Relaxed structures: P-4m2 InGaAs2(100) [zincblende (110)] on Cmce Ba2PdF6(100)

3 cells of InGaAs2(100) on 2 of Ba2PdF6(100), with [001] along [001]; the film is strained by +3.5% and −0.8% in the plane and −1.1% along its normal. The learned potential PET-MAD placed the film on the substrate, for up to three pairs of terminations. DFT then relaxed up to 6 Å on each side of the interface, with the rest of the substrate held and the rest of the film rigid, and the same atoms of each slab alone.

The interface (36 As, 24 Ba, 72 F, 18 Ga, 18 In and 12 Pd atoms), relaxed in r2SCAN+rVV10:
180
Lattice="6.1398 0 0 0 12.2819 0 0 0 64" pbc="T T F"
F 1.495 1.486 7.322
F 4.655 4.646 7.326
F 1.495 7.627 7.322
F 4.655 10.786 7.326
Ba 0.005 3.067 8.545
Ba 3.072 6.137 8.544
Ba 0.005 9.208 8.545
Ba 3.072 12.278 8.544
F 5.14 1 9.89
F 2.086 2.078 9.948
F 1.003 5.145 9.885
F 5.14 7.141 9.89
F 2.086 8.219 9.948
F 1.003 11.286 9.885
F 4.071 4.059 9.954
F 4.071 10.2 9.954
Pd 0.001 0 11.299
Pd 3.074 3.068 11.329
Pd 0.001 6.141 11.299
Pd 3.074 9.209 11.329
F 5.154 0.982 12.714
F 2.084 2.089 12.714
F 4.056 4.052 12.714
F 0.986 5.159 12.714
F 5.154 7.123 12.714
F 2.084 8.23 12.714
F 4.056 10.193 12.714
F 0.986 11.3 12.714
Ba 3.07 0 14.044
Ba 0 3.071 14.044
Ba 3.07 6.141 14.044
Ba 0 9.211 14.044
F 1.535 1.502 15.573
F 4.605 1.568 15.573
F 1.535 4.573 15.573
F 4.605 4.639 15.573
F 1.535 7.643 15.573
F 4.605 7.709 15.573
F 1.535 10.714 15.573
F 4.605 10.78 15.573
Ba 0 0 17.102
Ba 3.07 3.071 17.102
Ba 0 6.141 17.102
Ba 3.07 9.211 17.102
F 4.056 0.982 18.432
F 0.986 2.089 18.432
F 5.154 4.052 18.432
F 2.084 5.159 18.432
F 4.056 7.123 18.432
F 0.986 8.23 18.432
F 5.154 10.193 18.432
F 2.084 11.3 18.432
Pd 3.07 0 19.835
Pd 0 3.071 19.835
Pd 3.07 6.141 19.835
Pd 0 9.211 19.835
F 4.056 0.982 21.239
F 0.986 2.089 21.239
F 5.154 4.052 21.239
F 2.084 5.159 21.239
F 4.056 7.123 21.239
F 0.986 8.23 21.239
F 5.154 10.193 21.239
F 2.084 11.3 21.239
Ba 0 0 22.569
Ba 3.07 3.071 22.569
Ba 0 6.141 22.569
Ba 3.07 9.211 22.569
F 1.535 1.502 24.098
F 4.605 1.568 24.098
F 1.535 4.573 24.098
F 4.605 4.639 24.098
F 1.535 7.643 24.098
F 4.605 7.709 24.098
F 1.535 10.714 24.098
F 4.605 10.78 24.098
Ba 3.07 0 25.627
Ba 0 3.071 25.627
Ba 3.07 6.141 25.627
Ba 0 9.211 25.627
F 2.193 8.341 26.828
F 0.913 11.424 26.81
F 2.154 2.155 26.927
F 0.837 5.319 26.857
F 4.09 4.136 27.046
F 5.062 1.054 27.069
F 5.022 7.265 27.096
F 4.139 10.305 27.079
Pd 0.01 12.273 28.342
Pd 3.128 3.056 28.403
Pd 6.04 6.164 28.389
Pd 3.1 9.205 28.356
F 0.979 5.068 29.642
F 2.094 8.047 29.614
F 1.201 11.299 29.587
F 2.235 1.906 29.745
F 5.152 0.728 29.893
F 4.013 4.022 29.911
F 5.089 7 29.938
F 3.942 10.109 29.914
Ba 0.082 2.899 30.803
Ba 0.105 9.275 30.775
Ba 2.863 6.072 31.204
Ba 3.092 12.192 31.345
F 1.158 1.13 32.327
F 1.242 7.675 32.395
F 1.373 4.328 32.457
F 1.337 10.772 32.451
As 4.745 1.948 33.824
As 4.729 10.084 33.8
As 4.767 6.005 33.948
In 0.24 12.141 33.988
In 0.201 3.981 34.305
In 0.174 8.052 34.284
Ga 3.493 1.912 35.918
Ga 3.486 10.136 35.905
As 2.058 12.166 35.895
As 2.094 3.96 36.05
Ga 3.478 6.017 36.002
As 2.091 8.08 36.016
As 4.874 1.905 38.008
In 0.377 3.956 38.047
As 4.891 6.026 38.047
In 0.39 8.089 38.032
As 4.872 10.133 37.999
In 0.425 12.159 37.979
Ga 3.474 1.929 40.057
As 2.062 3.978 40.057
Ga 3.474 6.023 40.057
As 2.062 8.072 40.057
Ga 3.474 10.117 40.057
As 2.062 12.165 40.057
As 4.892 1.912 42.098
In 0.403 3.957 42.098
As 4.892 6.006 42.098
In 0.403 8.05 42.098
As 4.892 10.1 42.098
In 0.403 12.144 42.098
Ga 3.474 1.929 44.139
As 2.062 3.978 44.138
Ga 3.474 6.023 44.139
As 2.062 8.072 44.138
Ga 3.474 10.117 44.139
As 2.062 12.165 44.138
As 4.892 1.912 46.179
In 0.403 3.957 46.179
As 4.892 6.006 46.179
In 0.403 8.05 46.179
As 4.892 10.1 46.179
In 0.403 12.144 46.179
Ga 3.474 1.929 48.22
As 2.062 3.978 48.22
Ga 3.474 6.023 48.22
As 2.062 8.072 48.22
Ga 3.474 10.117 48.22
As 2.062 12.165 48.22
As 4.892 1.912 50.26
In 0.403 3.957 50.261
As 4.892 6.006 50.26
In 0.403 8.05 50.261
As 4.892 10.1 50.26
In 0.403 12.144 50.261
Ga 3.456 1.916 52.272
As 2.031 3.963 52.333
Ga 3.456 6.01 52.272
As 2.031 8.057 52.333
Ga 3.456 10.104 52.272
As 2.031 12.151 52.333
As 4.913 1.913 54.292
As 4.913 6.007 54.292
As 4.913 10.101 54.292
In 0.43 3.96 54.477
In 0.43 8.054 54.477
In 0.43 12.148 54.477
Ga 3.082 1.909 55.9
Ga 3.082 6.003 55.9
Ga 3.082 10.097 55.9
As 1.96 3.955 56.66
As 1.96 8.049 56.66
As 1.96 12.143 56.66

The strained slab of P-4m2 InGaAs2(100) [zincblende (110)] alone (36 As, 18 Ga and 18 In atoms), relaxed in r2SCAN+rVV10:
72
Lattice="6.1398 0 0 0 12.2819 0 0 0 36" pbc="T T F"
As 4.695 1.917 6.549
As 4.695 6.01 6.55
As 4.696 10.104 6.551
In 6.122 3.964 7.202
In 6.123 8.058 7.201
In 6.123 12.153 7.202
Ga 3.487 1.921 8.705
As 2.069 3.967 8.75
Ga 3.486 6.014 8.705
As 2.07 8.061 8.749
Ga 3.486 10.108 8.705
As 2.071 12.155 8.75
As 4.868 1.924 10.8
In 0.397 3.971 10.825
As 4.869 6.018 10.8
In 0.397 8.065 10.824
As 4.869 10.113 10.8
In 0.398 12.159 10.824
Ga 3.476 1.925 12.848
As 2.065 3.973 12.847
Ga 3.476 6.019 12.848
As 2.065 8.067 12.847
Ga 3.476 10.113 12.848
As 2.065 12.161 12.847
As 4.895 1.907 14.888
In 0.405 3.952 14.889
As 4.895 6.001 14.888
In 0.405 8.046 14.889
As 4.895 10.095 14.888
In 0.405 12.14 14.889
Ga 3.476 1.925 16.929
As 2.065 3.973 16.929
Ga 3.476 6.019 16.929
As 2.065 8.067 16.929
Ga 3.476 10.113 16.929
As 2.065 12.161 16.929
As 4.895 1.907 18.97
In 0.405 3.952 18.97
As 4.895 6.001 18.97
In 0.405 8.046 18.97
As 4.895 10.095 18.97
In 0.405 12.14 18.97
Ga 3.476 1.925 21.011
As 2.065 3.973 21.01
Ga 3.476 6.019 21.011
As 2.065 8.067 21.01
Ga 3.476 10.113 21.011
As 2.065 12.161 21.01
As 4.895 1.907 23.051
In 0.405 3.952 23.051
As 4.895 6.001 23.051
In 0.405 8.046 23.051
As 4.895 10.095 23.051
In 0.405 12.14 23.051
Ga 3.459 1.911 25.062
As 2.033 3.958 25.124
Ga 3.459 6.005 25.062
As 2.033 8.052 25.124
Ga 3.459 10.099 25.062
As 2.033 12.146 25.124
As 4.916 1.908 27.083
As 4.916 6.002 27.083
As 4.916 10.096 27.083
In 0.433 3.955 27.267
In 0.433 8.049 27.267
In 0.433 12.143 27.267
Ga 3.084 1.904 28.69
Ga 3.084 5.998 28.69
Ga 3.084 10.092 28.69
As 1.963 3.95 29.451
As 1.963 8.044 29.451
As 1.963 12.138 29.451

The interface (36 As, 24 Ba, 72 F, 18 Ga, 18 In and 12 Pd atoms), relaxed in r2SCAN+rVV10:
180
Lattice="6.1398 0 0 0 12.2819 0 0 0 64" pbc="T T F"
F 1.495 1.486 7.417
F 4.655 4.646 7.422
F 1.495 7.627 7.417
F 4.655 10.786 7.422
Ba 0.005 3.067 8.641
Ba 3.072 6.137 8.64
Ba 0.005 9.208 8.641
Ba 3.072 12.278 8.64
F 5.14 1 9.986
F 2.086 2.078 10.044
F 1.003 5.145 9.981
F 5.14 7.141 9.986
F 2.086 8.219 10.044
F 1.003 11.286 9.981
F 4.071 4.059 10.05
F 4.071 10.2 10.05
Pd 0.001 0 11.395
Pd 3.074 3.068 11.425
Pd 0.001 6.141 11.395
Pd 3.074 9.209 11.425
F 5.154 0.982 12.81
F 2.084 2.089 12.81
F 4.056 4.052 12.81
F 0.986 5.159 12.81
F 5.154 7.123 12.81
F 2.084 8.23 12.81
F 4.056 10.193 12.81
F 0.986 11.3 12.81
Ba 3.07 0 14.139
Ba 0 3.071 14.139
Ba 3.07 6.141 14.139
Ba 0 9.211 14.139
F 1.535 1.502 15.669
F 4.605 1.568 15.669
F 1.535 4.573 15.669
F 4.605 4.639 15.669
F 1.535 7.643 15.669
F 4.605 7.709 15.669
F 1.535 10.714 15.669
F 4.605 10.78 15.669
Ba 0 0 17.198
Ba 3.07 3.071 17.198
Ba 0 6.141 17.198
Ba 3.07 9.211 17.198
F 4.056 0.982 18.528
F 0.986 2.089 18.528
F 5.154 4.052 18.528
F 2.084 5.159 18.528
F 4.056 7.123 18.528
F 0.986 8.23 18.528
F 5.154 10.193 18.528
F 2.084 11.3 18.528
Pd 3.07 0 19.931
Pd 0 3.071 19.931
Pd 3.07 6.141 19.931
Pd 0 9.211 19.931
F 4.056 0.982 21.335
F 0.986 2.089 21.335
F 5.154 4.052 21.335
F 2.084 5.159 21.335
F 4.056 7.123 21.335
F 0.986 8.23 21.335
F 5.154 10.193 21.335
F 2.084 11.3 21.335
Ba 0 0 22.665
Ba 3.07 3.071 22.665
Ba 0 6.141 22.665
Ba 3.07 9.211 22.665
F 1.535 1.502 24.194
F 4.605 1.568 24.194
F 1.535 4.573 24.194
F 4.605 4.639 24.194
F 1.535 7.643 24.194
F 4.605 7.709 24.194
F 1.535 10.714 24.194
F 4.605 10.78 24.194
Ba 3.07 0 25.723
Ba 0 3.071 25.723
Ba 3.07 6.141 25.723
Ba 0 9.211 25.723
F 3.921 10.021 26.853
F 5.186 0.953 26.989
F 3.928 3.92 26.981
F 5.2 7.072 27.067
F 0.995 11.248 27.088
F 1.968 1.974 27.185
F 1 5.092 27.151
F 1.946 8.114 27.172
Pd 0.024 0.035 28.438
Pd 3.041 9.199 28.409
Pd 2.956 3.084 28.495
Pd 0.042 6.153 28.532
F 4.223 10.206 29.613
F 5.233 1.186 29.762
F 4.013 4.173 29.779
F 5.289 7.286 29.904
F 0.938 11.331 29.889
F 1.968 2.274 30.026
F 0.934 5.176 30.038
F 2.073 8.469 29.974
Ba 3.175 12.276 30.823
Ba 3.131 6.333 30.925
Ba 5.872 3.139 31.343
Ba 6.129 9.362 31.412
F 4.772 11.134 32.275
F 4.084 8.316 32.545
F 4.301 1.477 32.695
F 4.278 4.812 32.701
As 1.96 11.03 33.72
As 1.656 6.869 33.817
As 1.784 2.821 33.867
Ga 3.233 0.874 34.238
Ga 3.103 8.86 34.15
Ga 3.078 4.857 34.275
In 0.291 10.995 35.767
In 0.228 2.829 35.958
In 0.19 6.891 35.971
As 4.739 8.965 35.992
As 4.787 0.748 36.088
As 4.696 4.854 36.099
As 1.874 2.797 38.03
As 1.873 6.916 38.015
Ga 3.297 8.975 38.022
As 1.838 10.987 37.966
Ga 3.277 0.73 38.051
Ga 3.255 4.853 38.08
As 4.71 0.762 40.067
In 0.22 2.811 40.068
As 4.71 4.856 40.067
In 0.22 6.905 40.068
As 4.71 8.95 40.067
In 0.22 10.999 40.068
Ga 3.291 0.744 42.108
As 1.879 2.79 42.108
Ga 3.291 4.838 42.108
As 1.879 6.884 42.108
Ga 3.291 8.932 42.108
As 1.879 10.978 42.108
As 4.71 0.762 44.149
In 0.22 2.811 44.149
As 4.71 4.856 44.149
In 0.22 6.905 44.149
As 4.71 8.95 44.149
In 0.22 10.999 44.149
Ga 3.291 0.744 46.19
As 1.879 2.79 46.189
Ga 3.291 4.838 46.19
As 1.879 6.884 46.189
Ga 3.291 8.932 46.19
As 1.879 10.978 46.189
As 4.71 0.762 48.23
In 0.22 2.811 48.23
As 4.71 4.856 48.23
In 0.22 6.905 48.23
As 4.71 8.95 48.23
In 0.22 10.999 48.23
Ga 3.291 0.744 50.271
As 1.879 2.79 50.27
Ga 3.291 4.838 50.271
As 1.879 6.884 50.27
Ga 3.291 8.932 50.271
As 1.879 10.978 50.27
As 4.684 0.744 52.319
In 0.212 2.791 52.294
As 4.684 4.838 52.319
In 0.212 6.885 52.294
As 4.684 8.932 52.319
In 0.212 10.979 52.294
Ga 3.3 0.748 54.412
As 1.885 2.795 54.368
Ga 3.3 4.842 54.412
As 1.885 6.889 54.368
Ga 3.3 8.936 54.412
As 1.885 10.983 54.368
In 5.936 2.799 55.915
In 5.936 6.893 55.915
In 5.936 10.987 55.915
As 4.51 0.753 56.567
As 4.51 4.847 56.567
As 4.51 8.941 56.567

The strained slab of P-4m2 InGaAs2(100) [zincblende (110)] alone (36 As, 18 Ga and 18 In atoms), relaxed in r2SCAN+rVV10:
72
Lattice="6.1398 0 0 0 12.2819 0 0 0 36" pbc="T T F"
As 1.777 2.794 6.555
As 1.777 6.887 6.556
As 1.778 10.982 6.556
Ga 2.888 0.747 7.331
Ga 2.888 4.84 7.331
Ga 2.888 8.934 7.331
In 0.249 2.796 8.738
In 0.249 6.889 8.738
In 0.249 10.983 8.738
As 4.739 0.748 8.92
As 4.739 4.843 8.92
As 4.739 8.937 8.92
Ga 3.278 0.749 10.942
As 1.855 2.796 10.872
Ga 3.278 4.842 10.942
As 1.855 6.89 10.872
Ga 3.278 8.936 10.942
As 1.855 10.984 10.872
As 4.713 0.752 12.949
In 0.223 2.801 12.949
As 4.713 4.846 12.949
In 0.223 6.895 12.949
As 4.713 8.94 12.949
In 0.223 10.989 12.949
Ga 3.294 0.734 14.99
As 1.882 2.78 14.989
Ga 3.294 4.828 14.99
As 1.882 6.874 14.989
Ga 3.294 8.922 14.99
As 1.882 10.968 14.989
As 4.713 0.752 17.03
In 0.223 2.801 17.03
As 4.713 4.846 17.03
In 0.223 6.895 17.03
As 4.713 8.94 17.03
In 0.223 10.989 17.03
Ga 3.294 0.734 19.071
As 1.882 2.78 19.071
Ga 3.294 4.828 19.071
As 1.882 6.874 19.071
Ga 3.294 8.922 19.071
As 1.882 10.968 19.071
As 4.713 0.752 21.111
In 0.223 2.801 21.112
As 4.713 4.846 21.111
In 0.223 6.895 21.112
As 4.713 8.94 21.111
In 0.223 10.989 21.112
Ga 3.294 0.734 23.153
As 1.882 2.78 23.152
Ga 3.294 4.828 23.153
As 1.882 6.874 23.152
Ga 3.294 8.922 23.153
As 1.882 10.968 23.152
As 4.686 0.734 25.201
In 0.215 2.781 25.175
As 4.686 4.828 25.201
In 0.215 6.875 25.175
As 4.686 8.922 25.201
In 0.215 10.969 25.175
As 1.888 2.785 27.249
As 1.888 6.879 27.249
As 1.888 10.973 27.249
Ga 3.303 0.738 27.293
Ga 3.303 4.832 27.293
Ga 3.303 8.926 27.293
In 5.939 2.789 28.797
In 5.939 6.883 28.797
In 5.939 10.977 28.797
As 4.513 0.743 29.448
As 4.513 4.837 29.448
As 4.513 8.931 29.448
